Relaxed structures from a DFT study of Ta(NtBu)(NEt2)3 adsorbed on Si(100)-(2×1), with one OH and one H on each dimer, and every OH on the same side of the row

They can include metastable forms and reference structures, such as a clean host or a free molecule. Learned potentials proposed many of the starting structures, and made any amorphous part.

A slab (C16H87N4O8Si112Ta), relaxed in r2SCAN+rVV10 with the first 64 atoms held:
228
Lattice="15.3747 0 0 0 15.3747 0 0 0 35" pbc="T T F"
H 1.139 0 5.006
H 2.704 0 5.006
H 4.983 0 5.006
H 6.548 0 5.006
H 8.827 0 5.006
H 10.392 0 5.006
H 12.671 0 5.006
H 14.235 0 5.006
H 1.137 3.844 5
H 2.707 3.844 5
H 4.98 3.844 5
H 6.551 3.844 5
H 8.824 3.844 5
H 10.395 3.844 5
H 12.668 3.844 5
H 14.238 3.844 5
H 1.139 7.687 5.006
H 2.704 7.687 5.006
H 4.983 7.687 5.006
H 6.548 7.687 5.006
H 8.827 7.687 5.006
H 10.392 7.687 5.006
H 12.671 7.687 5.006
H 14.235 7.687 5.006
H 1.137 11.531 5
H 2.707 11.531 5
H 4.98 11.531 5
H 6.551 11.531 5
H 8.824 11.531 5
H 10.395 11.531 5
H 12.668 11.531 5
H 14.238 11.531 5
Si 0 0 5.928
Si 3.844 0 5.928
Si 7.687 0 5.928
Si 11.531 0 5.928
Si 0 3.844 5.928
Si 3.844 3.844 5.928
Si 7.687 3.844 5.928
Si 11.531 3.844 5.928
Si 0 7.687 5.928
Si 3.844 7.687 5.928
Si 7.687 7.687 5.928
Si 11.531 7.687 5.928
Si 0 11.531 5.928
Si 3.844 11.531 5.928
Si 7.687 11.531 5.928
Si 11.531 11.531 5.928
Si 0 1.922 7.287
Si 3.844 1.922 7.287
Si 7.687 1.922 7.287
Si 11.531 1.922 7.287
Si 0 5.766 7.287
Si 3.844 5.766 7.287
Si 7.687 5.766 7.287
Si 11.531 5.766 7.287
Si 0 9.609 7.287
Si 3.844 9.609 7.287
Si 7.687 9.609 7.287
Si 11.531 9.609 7.287
Si 0 13.453 7.287
Si 3.844 13.453 7.287
Si 7.687 13.453 7.287
Si 11.531 13.453 7.287
Si 1.922 1.955 8.646
Si 5.765 1.951 8.643
Si 9.609 1.951 8.639
Si 13.454 1.953 8.645
Si 1.921 5.732 8.649
Si 5.765 5.736 8.643
Si 9.609 5.736 8.639
Si 13.454 5.737 8.646
Si 1.922 9.642 8.646
Si 5.763 9.643 8.648
Si 9.608 9.643 8.638
Si 13.455 9.647 8.646
Si 5.764 13.417 8.644
Si 9.61 13.416 8.636
Si 13.456 13.427 8.649
Si 1.922 13.43 8.651
Si 1.924 0.01 9.937
Si 13.464 0.005 9.934
Si 1.918 7.689 9.926
Si 5.759 7.688 9.925
Si 9.602 7.693 9.912
Si 13.453 7.693 9.923
Si 5.763 15.37 9.918
Si 9.614 15.367 9.908
Si 1.919 3.84 10.09
Si 5.763 3.844 10.073
Si 9.612 3.842 10.068
Si 13.457 3.842 10.079
Si 1.926 11.534 10.083
Si 5.759 11.531 10.09
Si 9.605 11.529 10.074
Si 13.462 11.536 10.089
Si 3.839 7.669 11.249
Si 7.685 7.675 11.238
Si 11.521 7.681 11.228
Si 7.693 15.342 11.219
Si 11.528 15.359 11.235
Si 0.007 0.01 11.27
Si 15.371 7.681 11.25
Si 3.851 15.371 11.252
Si 3.848 3.829 11.48
Si 7.691 3.836 11.458
Si 11.531 3.836 11.466
Si 15.368 3.826 11.492
Si 0.015 11.537 11.492
Si 3.837 11.533 11.497
Si 7.687 11.521 11.479
Si 11.527 11.527 11.467
Si 3.854 1.817 12.739
Si 7.687 1.803 12.673
Si 11.518 1.814 12.713
Si 3.839 5.843 12.732
Si 7.691 5.849 12.714
Si 11.517 5.858 12.705
Si 15.364 5.851 12.727
Si 0.002 9.509 12.738
Si 3.831 9.496 12.733
Si 7.677 9.498 12.727
Si 11.515 9.508 12.711
Si 7.688 13.539 12.727
Si 11.527 13.538 12.722
Si 0.027 13.56 12.748
Si 3.835 13.561 12.749
Si -0.001 1.824 12.78
Si 5.796 1.209 13.941
Si 9.586 1.208 13.923
Si 13.413 1.173 13.946
Si 1.912 6.445 13.941
Si 5.772 6.458 13.926
Si 9.607 6.469 13.933
Si 13.43 6.495 13.905
Si 9.598 8.891 13.945
Si 13.432 8.907 13.933
Si 13.454 14.137 13.927
Si 5.771 14.164 13.942
Si 9.61 14.161 13.936
Si 1.949 1.3 14.027
Si 1.913 8.871 13.968
Si 5.751 8.881 13.952
Si 1.931 14.211 13.99
H 1.89 5.884 15.325
H 5.816 5.92 15.318
H 9.614 5.944 15.334
H 13.362 6.017 15.314
H 1.929 13.591 15.348
H 13.439 13.638 15.338
H 5.782 13.651 15.346
H 9.61 13.652 15.342
O 2.111 2.153 15.409
O 13.199 1.725 15.508
O 5.89 1.837 15.478
O 9.443 1.863 15.454
O 1.844 9.495 15.514
O 5.652 9.506 15.496
O 9.515 9.53 15.482
O 13.316 9.52 15.481
H 6.792 1.904 15.811
H 10.356 9.61 15.943
H 10.257 1.892 15.968
H 14.137 9.532 15.985
H 2.693 9.582 15.959
H 6.487 9.589 15.966
H 13.859 1.437 16.147
H 14.854 4.899 16.238
H 0.439 0.248 16.387
H 1.841 2.028 16.355
H 12.611 3.911 16.642
H 4.624 4.343 16.622
H 3.051 0.139 16.759
H 14.962 3.251 16.8
H 3.213 6.647 16.893
H 14.684 7.038 16.992
C 14.678 4.257 17.111
H 4.262 2.774 17.298
H 4.935 6.57 17.261
H 1.039 7.139 17.325
C 0.323 15.342 17.439
C 13.2 4.291 17.477
H 0.23 14.254 17.48
C 4.541 3.791 17.568
H 6.639 3.303 17.663
H 12.853 5.303 17.695
C 3.948 6.731 17.694
H 14.772 0.404 17.828
C 0.052 7.115 17.79
H 2.772 14.12 17.815
C 2.824 15.21 17.782
H 3.922 7.75 18.087
N 1.607 1.906 18.164
N 0.199 4.639 18.201
C 1.513 0.464 18.274
C 5.886 3.791 18.283
H 15.266 8.065 18.305
H 3.648 0.167 18.418
H 13.003 3.667 18.352
N 3.465 4.349 18.383
H 6.244 4.801 18.492
C 3.658 5.736 18.811
C 15.307 5.956 18.774
Ta 1.727 3.57 18.886
H 5.819 3.251 19.231
H 14.305 5.969 19.227
H 2.754 6.054 19.35
H 4.467 5.787 19.554
H 0.624 6.114 19.609
C 1.289 0.05 19.734
H 1.263 14.336 19.827
H 0.345 0.45 20.107
H 14.663 2.453 20.104
H 2.097 0.435 20.358
H 14.349 4.054 20.772
N 1.71 3.535 20.892
C 14.649 3.037 21.029
H 4.003 1.955 21.079
H 3.604 4.397 21.099
H 13.889 2.605 21.682
C 0.625 3.022 21.722
C 2.938 3.741 21.662
C 3.689 2.457 21.997
H 0.844 1.997 22.056
H 3.072 1.763 22.571
H 4.581 2.677 22.588
H 0.564 3.635 22.633
H 2.684 4.273 22.591

A slab (C16H87N4O8Si112Ta), relaxed in r2SCAN+rVV10 with the first 64 atoms held:
228
Lattice="15.3747 0 0 0 15.3747 0 0 0 35" pbc="T T F"
H 1.139 0 5.006
H 2.704 0 5.006
H 4.983 0 5.006
H 6.548 0 5.006
H 8.827 0 5.006
H 10.392 0 5.006
H 12.671 0 5.006
H 14.235 0 5.006
H 1.137 3.844 5
H 2.707 3.844 5
H 4.98 3.844 5
H 6.551 3.844 5
H 8.824 3.844 5
H 10.395 3.844 5
H 12.668 3.844 5
H 14.238 3.844 5
H 1.139 7.687 5.006
H 2.704 7.687 5.006
H 4.983 7.687 5.006
H 6.548 7.687 5.006
H 8.827 7.687 5.006
H 10.392 7.687 5.006
H 12.671 7.687 5.006
H 14.235 7.687 5.006
H 1.137 11.531 5
H 2.707 11.531 5
H 4.98 11.531 5
H 6.551 11.531 5
H 8.824 11.531 5
H 10.395 11.531 5
H 12.668 11.531 5
H 14.238 11.531 5
Si 0 0 5.928
Si 3.844 0 5.928
Si 7.687 0 5.928
Si 11.531 0 5.928
Si 0 3.844 5.928
Si 3.844 3.844 5.928
Si 7.687 3.844 5.928
Si 11.531 3.844 5.928
Si 0 7.687 5.928
Si 3.844 7.687 5.928
Si 7.687 7.687 5.928
Si 11.531 7.687 5.928
Si 0 11.531 5.928
Si 3.844 11.531 5.928
Si 7.687 11.531 5.928
Si 11.531 11.531 5.928
Si 0 1.922 7.287
Si 3.844 1.922 7.287
Si 7.687 1.922 7.287
Si 11.531 1.922 7.287
Si 0 5.766 7.287
Si 3.844 5.766 7.287
Si 7.687 5.766 7.287
Si 11.531 5.766 7.287
Si 0 9.609 7.287
Si 3.844 9.609 7.287
Si 7.687 9.609 7.287
Si 11.531 9.609 7.287
Si 0 13.453 7.287
Si 3.844 13.453 7.287
Si 7.687 13.453 7.287
Si 11.531 13.453 7.287
Si 1.921 1.957 8.642
Si 9.607 1.952 8.646
Si 13.454 1.958 8.639
Si 1.922 5.729 8.648
Si 9.605 5.728 8.648
Si 13.455 5.734 8.644
Si 1.92 9.641 8.637
Si 5.767 9.641 8.644
Si 9.609 9.641 8.64
Si 13.453 9.64 8.64
Si 1.921 13.432 8.645
Si 5.769 13.433 8.65
Si 9.604 13.429 8.645
Si 13.457 13.423 8.639
Si 5.768 1.953 8.65
Si 5.767 5.726 8.651
Si 1.924 0.012 9.928
Si 5.778 0.009 9.945
Si 9.59 0.005 9.934
Si 13.466 0.005 9.91
Si 1.915 7.69 9.914
Si 5.764 7.685 9.92
Si 9.61 7.687 9.917
Si 13.451 7.689 9.92
Si 1.926 3.837 10.09
Si 5.771 3.835 10.1
Si 9.597 3.836 10.092
Si 13.461 3.844 10.081
Si 1.916 11.531 10.065
Si 5.768 11.534 10.073
Si 9.612 11.532 10.07
Si 13.454 11.529 10.07
Si 0 0.009 11.25
Si 3.846 0.003 11.247
Si 3.834 7.676 11.231
Si 7.689 7.673 11.236
Si 11.529 7.673 11.24
Si 15.371 7.678 11.239
Si 11.538 15.348 11.206
Si 7.687 0.015 11.299
Si 0.005 3.828 11.492
Si 3.846 3.811 11.496
Si 7.686 3.804 11.522
Si 11.533 3.84 11.466
Si 3.836 11.526 11.453
Si 7.694 11.535 11.467
Si 11.535 11.524 11.464
Si 15.373 11.529 11.466
Si 11.536 1.799 12.666
Si 3.827 5.851 12.711
Si 7.697 5.853 12.725
Si 11.534 5.854 12.728
Si 15.372 5.858 12.724
Si 3.83 9.512 12.705
Si 7.686 9.512 12.705
Si 11.526 9.507 12.714
Si 15.366 9.51 12.718
Si 3.829 13.536 12.695
Si 7.693 13.535 12.744
Si 11.538 13.542 12.704
Si 15.371 13.549 12.708
Si 0.013 1.817 12.77
Si 3.867 1.794 12.77
Si 7.664 1.808 12.852
Si 13.423 1.201 13.931
Si 1.916 6.485 13.932
Si 5.756 6.508 13.877
Si 9.617 6.49 13.937
Si 13.454 6.478 13.94
Si 1.911 8.906 13.939
Si 5.754 8.922 13.921
Si 9.598 8.911 13.938
Si 13.44 8.9 13.943
Si 1.914 14.138 13.924
Si 5.741 14.102 13.922
Si 9.634 14.153 13.935
Si 13.454 14.155 13.926
Si 1.941 1.204 14.001
Si 9.666 1.204 13.964
Si 5.727 1.162 14.122
H 1.899 5.972 15.337
H 5.732 6.02 15.283
H 9.638 5.99 15.347
H 13.454 5.962 15.344
H 5.687 13.443 15.261
H 1.878 13.509 15.278
H 9.707 13.606 15.323
H 13.448 13.635 15.328
O 9.813 1.836 15.501
O 13.206 1.839 15.463
O 1.88 1.859 15.518
O 1.828 9.548 15.476
O 5.669 9.534 15.471
O 13.337 9.547 15.476
O 9.491 9.559 15.471
O 5.638 1.624 15.664
H 10.728 1.913 15.801
H 7.664 4.863 15.937
H 2.669 9.645 15.932
H 10.323 9.645 15.947
H 6.516 9.685 15.904
H 13.98 1.844 16.034
H 7.769 3.101 16.015
H 5.583 3.881 16.039
H 14.167 9.62 15.956
H 2.616 1.703 16.146
H 6.961 15.154 16.137
H 4.345 14.985 16.355
H 7.805 12.918 16.537
C 7.52 3.995 16.59
H 3.724 5.212 16.584
H 2.625 14.955 16.673
H 8.584 15.281 16.769
N 6.071 3.906 16.935
C 7.558 14.997 17.033
C 3.604 15.046 17.156
H 6.012 5.992 17.262
C 7.517 13.518 17.402
H 9.456 4.03 17.472
H 3.874 12.939 17.528
C 4.066 5.129 17.619
C 5.576 5.079 17.685
H 6.513 13.214 17.702
N 3.73 0.99 17.789
H 1.006 1.677 17.815
Ta 5.585 1.833 17.78
C 8.419 4.102 17.802
N 7.061 0.53 18.077
H 3.627 4.228 18.056
C 3.787 13.864 18.103
H 3.68 5.989 18.168
H 8.206 13.274 18.213
H 1.106 15.334 18.215
H 8.296 5.053 18.322
H 8.227 3.294 18.509
C 1.327 0.966 18.577
H 9.763 15.057 18.631
H 9.565 1.433 18.709
H 5.924 4.981 18.711
H 4.694 13.989 18.699
H 2.944 13.752 18.786
C 2.802 1.152 18.919
C 9.309 0.493 19.202
C 7.796 0.343 19.334
H 2.949 2.155 19.316
H 0.73 1.128 19.477
N 5.539 2.501 19.45
H 3.071 0.459 19.727
H 7.569 14.73 19.757
H 7.418 1.079 20.036
H 9.763 0.49 20.196
H 4.586 4.938 20.365
H 7.08 4.496 20.519
H 3.432 3.651 20.735
C 5.513 3.007 20.797
C 4.411 4.061 20.988
H 7.677 2.924 21.055
C 6.863 3.643 21.164
H 4.262 1.394 21.534
H 5.992 1.065 21.66
C 5.231 1.84 21.759
H 4.381 4.389 22.03
H 6.852 3.993 22.199
H 5.223 2.188 22.795

The free adsorbate (C16H39N4Ta), relaxed in r2SCAN+rVV10:
60
C16H39N4Ta
Ta -0.107 0.041 0.094
C 3.188 0.621 -2.165
C 2.895 -0.317 -0.987
C 3.11 -1.77 -1.427
C 3.836 0.014 0.178
N 1.535 -0.138 -0.567
H 2.493 0.425 -2.983
H 4.209 0.482 -2.53
H 3.071 1.662 -1.857
H 4.141 -1.93 -1.752
H 2.443 -2.019 -2.254
H 2.899 -2.452 -0.601
H 3.651 -0.658 1.018
H 3.666 1.038 0.517
H 4.882 -0.086 -0.123
C -3.005 1.918 -1.842
C -2.305 1.875 -0.489
N -0.851 1.764 -0.565
C -0.183 2.843 -1.282
C -0.413 4.22 -0.67
H -2.706 1.061 -2.449
H -2.759 2.828 -2.391
H -4.088 1.893 -1.712
H -2.686 1.007 0.069
H -2.595 2.751 0.109
H -0.495 2.858 -2.335
H 0.883 2.614 -1.279
H -1.457 4.531 -0.741
H 0.187 4.967 -1.193
H -0.129 4.225 0.384
C -3.675 -1.842 -0.64
C -2.391 -1.858 0.183
N -1.188 -1.505 -0.565
C -0.819 -2.44 -1.621
C -0.347 -3.797 -1.108
H -4.539 -2.028 0.001
H -3.668 -2.612 -1.413
H -3.809 -0.876 -1.13
H -2.276 -2.841 0.662
H -2.493 -1.15 1.016
H -1.658 -2.583 -2.315
H -0.017 -1.978 -2.199
H -1.135 -4.331 -0.574
H -0.028 -4.428 -1.94
H 0.498 -3.668 -0.429
C 1.216 -2.055 2.425
C 0.882 -0.673 2.958
N -0.071 0.028 2.103
C -0.901 0.981 2.829
C -0.134 2.187 3.362
H 1.942 -2.555 3.07
H 1.646 -1.985 1.422
H 0.317 -2.672 2.364
H 1.809 -0.095 3.083
H 0.442 -0.772 3.961
H -1.699 1.338 2.169
H -1.4 0.465 3.664
H -0.804 2.881 3.874
H 0.638 1.882 4.071
H 0.351 2.715 2.538
